Relaxed crystal structures

LiGdHg10Se4S8 (P1), relaxed in r2SCAN+rVV10:
{"group": "P1", "cell": {"a": 7.298, "b": 12.637, "c": 7.322, "alpha": 90.13, "beta": 109.78, "gamma": 90.06}, "sites": [["Gd", "1a", -0.0023, 0.0843, 0.001], ["Hg", "1a", 0.013, 0.9044, 0.5008], ["Hg", "1a", 0.4932, 0.5772, -0.0011], ["Hg", "1a", 0.5154, 0.4264, 0.5212], ["Li", "1a", 0.0134, 0.2392, 0.4876], ["Hg", "1a", 0.0161, 0.7476, 0.0024], ["Hg", "1a", 0.5148, 0.7556, 0.5145], ["Hg", "1a", 0.5015, 0.2628, -0.0101], ["Hg", "1a", 0.0089, 0.4101, 0.0045], ["Hg", "1a", 0.0082, 0.5741, 0.5179], ["Hg", "1a", 0.4907, 0.9064, 0], ["Hg", "1a", 0.5582, 0.1236, 0.5408], ["Se", "1a", 0.4004, 0.0871, 0.1476], ["Se", "1a", 0.3948, 0.9324, 0.6248], ["Se", "1a", 0.8806, 0.582, 0.1316], ["Se", "1a", 0.8915, 0.3984, 0.6248], ["S", "1a", 0.3636, 0.2611, 0.6246], ["S", "1a", 0.3865, 0.7461, 0.1392], ["S", "1a", 0.888, 0.7468, 0.6313], ["S", "1a", 0.8757, 0.2504, 0.1391], ["S", "1a", 0.3821, 0.418, 0.1418], ["S", "1a", 0.3821, 0.5907, 0.6313], ["S", "1a", 0.8759, 0.9105, 0.128], ["S", "1a", 0.9072, 0.0836, 0.6198]]}

GdCuHg10Se4S8 (P1), relaxed in r2SCAN+rVV10:
{"group": "P1", "cell": {"a": 7.25, "b": 12.642, "c": 7.294, "alpha": 90.15, "beta": 109.81, "gamma": 89.95}, "sites": [["Gd", "1a", -0.0141, 0.0907, -0.0044], ["Hg", "1a", 0.0042, 0.9147, 0.5124], ["Hg", "1a", 0.4964, 0.5771, -0.0007], ["Hg", "1a", 0.5085, 0.416, 0.5103], ["Cu", "1a", 0.0174, 0.2401, 0.4977], ["Hg", "1a", 0.011, 0.7498, 0.0015], ["Hg", "1a", 0.5074, 0.7459, 0.5096], ["Hg", "1a", 0.5167, 0.2622, -0.0151], ["Hg", "1a", 0.0084, 0.4116, 0.0037], ["Hg", "1a", 0.0055, 0.5746, 0.5261], ["Hg", "1a", 0.5001, 0.9047, 0.0045], ["Hg", "1a", 0.5295, 0.1099, 0.5216], ["Se", "1a", 0.3908, 0.0869, 0.1308], ["Se", "1a", 0.3927, 0.925, 0.624], ["Se", "1a", 0.8844, 0.5829, 0.1359], ["Se", "1a", 0.8922, 0.3935, 0.623], ["S", "1a", 0.3485, 0.2561, 0.619], ["S", "1a", 0.3848, 0.745, 0.1346], ["S", "1a", 0.885, 0.7493, 0.6298], ["S", "1a", 0.8879, 0.255, 0.1649], ["S", "1a", 0.3837, 0.4151, 0.1347], ["S", "1a", 0.3822, 0.5827, 0.6296], ["S", "1a", 0.8821, 0.9149, 0.1324], ["S", "1a", 0.8982, 0.0957, 0.6105]]}

GdCuHg10Se4S8 (P1), relaxed in r2SCANh:
{"group": "P1", "cell": {"a": 7.283, "b": 12.672, "c": 7.313, "alpha": 90.1, "beta": 109.64, "gamma": 89.98}, "sites": [["Gd", "1a", -0.0104, 0.0906, -0.0007], ["Hg", "1a", 0.0041, 0.9166, 0.5136], ["Hg", "1a", 0.498, 0.5785, 0.0005], ["Hg", "1a", 0.5101, 0.4144, 0.51], ["Cu", "1a", 0.0173, 0.2402, 0.4971], ["Hg", "1a", 0.0112, 0.749, 0.0011], ["Hg", "1a", 0.5084, 0.7445, 0.5092], ["Hg", "1a", 0.5159, 0.2641, -0.0152], ["Hg", "1a", 0.0085, 0.4113, 0.0021], ["Hg", "1a", 0.0084, 0.5769, 0.5249], ["Hg", "1a", 0.5035, 0.905, 0.0056], ["Hg", "1a", 0.5263, 0.1073, 0.5206], ["Se", "1a", 0.393, 0.0872, 0.1311], ["Se", "1a", 0.3909, 0.923, 0.6254], ["Se", "1a", 0.8842, 0.5828, 0.1355], ["Se", "1a", 0.8919, 0.3969, 0.6226], ["S", "1a", 0.3516, 0.2553, 0.6204], ["S", "1a", 0.3837, 0.7461, 0.1346], ["S", "1a", 0.8843, 0.7505, 0.6302], ["S", "1a", 0.8858, 0.2552, 0.1616], ["S", "1a", 0.3823, 0.4163, 0.1342], ["S", "1a", 0.3831, 0.5821, 0.6307], ["S", "1a", 0.8828, 0.9147, 0.1338], ["S", "1a", 0.8948, 0.0956, 0.6142]]}

EuMgHg10Se4S8 (P1), relaxed in r2SCAN+rVV10:
{"group": "P1", "cell": {"a": 7.227, "b": 12.426, "c": 7.582, "alpha": 89.61, "beta": 113.66, "gamma": 89.95}, "sites": [["Eu", "1a", -0.2252, 0.0935, -0.1305], ["Hg", "1a", 0.027, 0.9227, 0.5384], ["Hg", "1a", 0.5273, 0.5822, 0.0452], ["Hg", "1a", 0.4804, 0.4061, 0.5017], ["Mg", "1a", 0.0264, 0.2405, 0.4943], ["Hg", "1a", -0.0565, 0.7742, -0.0469], ["Hg", "1a", 0.4662, 0.7343, 0.4701], ["Hg", "1a", 0.509, 0.2553, 0.0602], ["Hg", "1a", -0.0325, 0.4261, -0.0137], ["Hg", "1a", 0.0392, 0.5834, 0.5515], ["Hg", "1a", 0.5222, 0.9098, 0.0631], ["Hg", "1a", 0.4093, 0.0783, 0.4004], ["Se", "1a", 0.2845, 0.0839, 0.0351], ["Se", "1a", 0.4183, 0.9166, 0.6388], ["Se", "1a", 0.9118, 0.5985, 0.1525], ["Se", "1a", 0.8899, 0.4029, 0.6215], ["S", "1a", 0.3972, 0.232, 0.6332], ["S", "1a", 0.3508, 0.7471, 0.1126], ["S", "1a", 0.8725, 0.7512, 0.6079], ["S", "1a", 0.8821, 0.2597, 0.1417], ["S", "1a", 0.3664, 0.4227, 0.1368], ["S", "1a", 0.4166, 0.5766, 0.6575], ["S", "1a", 0.8893, 0.9242, 0.1422], ["S", "1a", 0.8333, 0.0896, 0.5298]]}

SrMgHg10Se4S8 (P1), no spin, relaxed in r2SCAN+rVV10:
{"group": "P1", "cell": {"a": 7.266, "b": 12.337, "c": 7.623, "alpha": 89.58, "beta": 114.12, "gamma": 90.17}, "sites": [["Sr", "1a", -0.2107, 0.106, -0.1287], ["Hg", "1a", 0.0415, 0.9305, 0.5542], ["Hg", "1a", 0.55, 0.5759, 0.081], ["Hg", "1a", 0.4713, 0.4107, 0.5005], ["Mg", "1a", 0.0249, 0.246, 0.4948], ["Hg", "1a", -0.0619, 0.791, -0.06], ["Hg", "1a", 0.4564, 0.7359, 0.4679], ["Hg", "1a", 0.5149, 0.254, 0.0724], ["Hg", "1a", -0.0435, 0.4453, -0.0181], ["Hg", "1a", 0.0543, 0.5869, 0.5699], ["Hg", "1a", 0.5486, 0.9, 0.0851], ["Hg", "1a", 0.4019, 0.0785, 0.399], ["Se", "1a", 0.2975, 0.0812, 0.037], ["Se", "1a", 0.4256, 0.918, 0.6454], ["Se", "1a", 0.9185, 0.6146, 0.1616], ["Se", "1a", 0.8857, 0.4078, 0.625], ["S", "1a", 0.3933, 0.2342, 0.628], ["S", "1a", 0.3492, 0.7471, 0.1135], ["S", "1a", 0.8727, 0.7552, 0.6052], ["S", "1a", 0.8793, 0.2775, 0.1471], ["S", "1a", 0.3592, 0.4238, 0.1369], ["S", "1a", 0.4264, 0.5799, 0.6687], ["S", "1a", 0.902, 0.9314, 0.15], ["S", "1a", 0.8299, 0.0921, 0.5169]]}

LiGdHg10Se4S8 (Pc), relaxed in r2SCAN+rVV10:
{"group": "Pc", "cell": {"a": 11.883, "b": 12.682, "c": 8.451, "beta": 90.37}, "sites": [["Gd", "2a", -0.0036, 0.828, -0.0064], ["Hg", "2a", 0.5015, 0.8354, 0.5047], ["Hg", "2a", 0.2496, 0.3312, 0.2389], ["Hg", "2a", 0.7489, 0.3347, 0.771], ["Hg", "2a", 0.7573, 0.992, 0.2579], ["Hg", "2a", 0.2543, 0.9989, 0.7445], ["Hg", "2a", 0.0028, 0.5016, 0.5056], ["Hg", "2a", 0.4998, 0.5003, 0.0081], ["Li", "2a", 0.0052, 0.1535, 0.019], ["Hg", "2a", 0.5027, 0.1609, 0.5117], ["Hg", "2a", 0.246, 0.6633, 0.2642], ["Hg", "2a", 0.7522, 0.6533, 0.7446], ["Se", "2a", 0.1195, 0.8354, 0.271], ["Se", "2a", 0.6319, 0.8336, 0.7584], ["Se", "2a", 0.3722, 0.331, 0.5054], ["Se", "2a", 0.889, 0.3211, 0.0087], ["S", "2a", 0.8804, 0.9959, 0.5097], ["S", "2a", 0.3759, 0.0017, -0.0011], ["S", "2a", 0.1261, 0.5035, 0.7574], ["S", "2a", 0.6229, 0.5035, 0.2587], ["S", "2a", 0.1271, 0.1654, 0.2441], ["S", "2a", 0.6271, 0.167, 0.7581], ["S", "2a", 0.3796, 0.6675, 0.5028], ["S", "2a", 0.8678, 0.6573, 0.0102]]}

GdHg11PSe4S7 (Pc), relaxed in r2SCAN+rVV10:
{"group": "Pc", "cell": {"a": 12.162, "b": 12.498, "c": 8.374, "beta": 90.73}, "sites": [["Gd", "2a", 0.0126, 0.8648, -0.0049], ["Hg", "2a", 0.4962, 0.8568, 0.5527], ["Hg", "2a", 0.2557, 0.3601, 0.19], ["Hg", "2a", 0.7563, 0.2908, 0.7087], ["Hg", "2a", 0.7457, 1.0082, 0.2852], ["Hg", "2a", 0.256, 1.0171, 0.7281], ["Hg", "2a", -0.0012, 0.4484, 0.591], ["Hg", "2a", 0.5105, 0.4861, -0.0092], ["Hg", "2a", -0.0096, 0.2112, 0.0642], ["Hg", "2a", 0.5098, 0.1774, 0.5245], ["Hg", "2a", 0.2572, 0.6541, 0.2304], ["Hg", "2a", 0.7673, 0.6097, 0.7681], ["Se", "2a", 0.1209, 0.8245, 0.2809], ["Se", "2a", 0.6374, 0.8104, 0.7688], ["Se", "2a", 0.3764, 0.3415, 0.4786], ["Se", "2a", 0.8709, 0.3662, -0.0161], ["S", "2a", 0.8731, 0.9755, 0.5313], ["S", "2a", 0.3759, -0.0113, -0.0128], ["S", "2a", 0.1303, 0.5067, 0.7965], ["S", "2a", 0.6249, 0.5288, 0.2369], ["S", "2a", 0.1443, 0.1646, 0.2489], ["S", "2a", 0.6168, 0.1527, 0.7812], ["S", "2a", 0.385, 0.6798, 0.4821], ["P", "2a", 0.8796, 0.6886, -0.0178]]}

LiGdHg10Se4S8 (P1), relaxed in r2SCAN+rVV10:
{"group": "P1", "cell": {"a": 7.218, "b": 12.23, "c": 7.568, "alpha": 89.08, "beta": 114.44, "gamma": 89.7}, "sites": [["Gd", "1a", -0.2316, 0.0966, -0.1444], ["Hg", "1a", 0.0365, 0.936, 0.5467], ["Hg", "1a", 0.5373, 0.5782, 0.0679], ["Hg", "1a", 0.501, 0.4044, 0.524], ["Li", "1a", 0.0391, 0.2367, 0.4949], ["Hg", "1a", -0.0698, 0.7689, -0.049], ["Hg", "1a", 0.4617, 0.7282, 0.4682], ["Hg", "1a", 0.52, 0.259, 0.0723], ["Hg", "1a", -0.0439, 0.4224, -0.0212], ["Hg", "1a", 0.0425, 0.5864, 0.5793], ["Hg", "1a", 0.5144, 0.9133, 0.061], ["Hg", "1a", 0.3953, 0.0871, 0.3909], ["Se", "1a", 0.2696, 0.0885, 0.0263], ["Se", "1a", 0.4222, 0.9172, 0.6376], ["Se", "1a", 0.919, 0.5954, 0.1614], ["Se", "1a", 0.9033, 0.3981, 0.622], ["S", "1a", 0.4133, 0.226, 0.647], ["S", "1a", 0.347, 0.7482, 0.1121], ["S", "1a", 0.8707, 0.7593, 0.604], ["S", "1a", 0.8839, 0.2478, 0.1343], ["S", "1a", 0.3641, 0.4211, 0.1502], ["S", "1a", 0.4204, 0.5761, 0.6697], ["S", "1a", 0.8791, 0.9323, 0.1282], ["S", "1a", 0.8262, 0.0964, 0.5335]]}

LiGdHg10Se4S8 (P1), relaxed in r2SCAN+rVV10:
{"group": "P1", "cell": {"a": 7.045, "b": 12.689, "c": 7.226, "alpha": 89.44, "beta": 107.33, "gamma": 89.22}, "sites": [["Gd", "1a", -0.3123, 0.0959, -0.1122], ["Hg", "1a", 0.035, 0.9319, 0.473], ["Hg", "1a", 0.5001, 0.6111, 0.0171], ["Hg", "1a", 0.4956, 0.4121, 0.6125], ["Li", "1a", 0.0592, 0.2298, 0.4914], ["Hg", "1a", -0.0594, 0.756, -0.0118], ["Hg", "1a", 0.5512, 0.7519, 0.5275], ["Hg", "1a", 0.6384, 0.333, 0.1399], ["Hg", "1a", 0.0817, 0.388, -0.0621], ["Hg", "1a", -0.0049, 0.5846, 0.4886], ["Hg", "1a", 0.4171, 0.911, 0.0321], ["Hg", "1a", 0.5779, 0.112, 0.4029], ["Se", "1a", 0.3517, 0.1106, 0.0654], ["Se", "1a", 0.4186, 0.9298, 0.6443], ["Se", "1a", 0.8826, 0.5674, 0.1064], ["Se", "1a", 0.8859, 0.3986, 0.5879], ["S", "1a", 0.4144, 0.2298, 0.639], ["S", "1a", 0.3414, 0.7478, 0.1663], ["S", "1a", 0.9211, 0.7579, 0.6273], ["S", "1a", 0.9228, 0.2377, 0.127], ["S", "1a", 0.3811, 0.4396, 0.1864], ["S", "1a", 0.3879, 0.5917, 0.6483], ["S", "1a", 0.8407, 0.9217, 0.1215], ["S", "1a", 0.908, 0.0896, 0.6348]]}
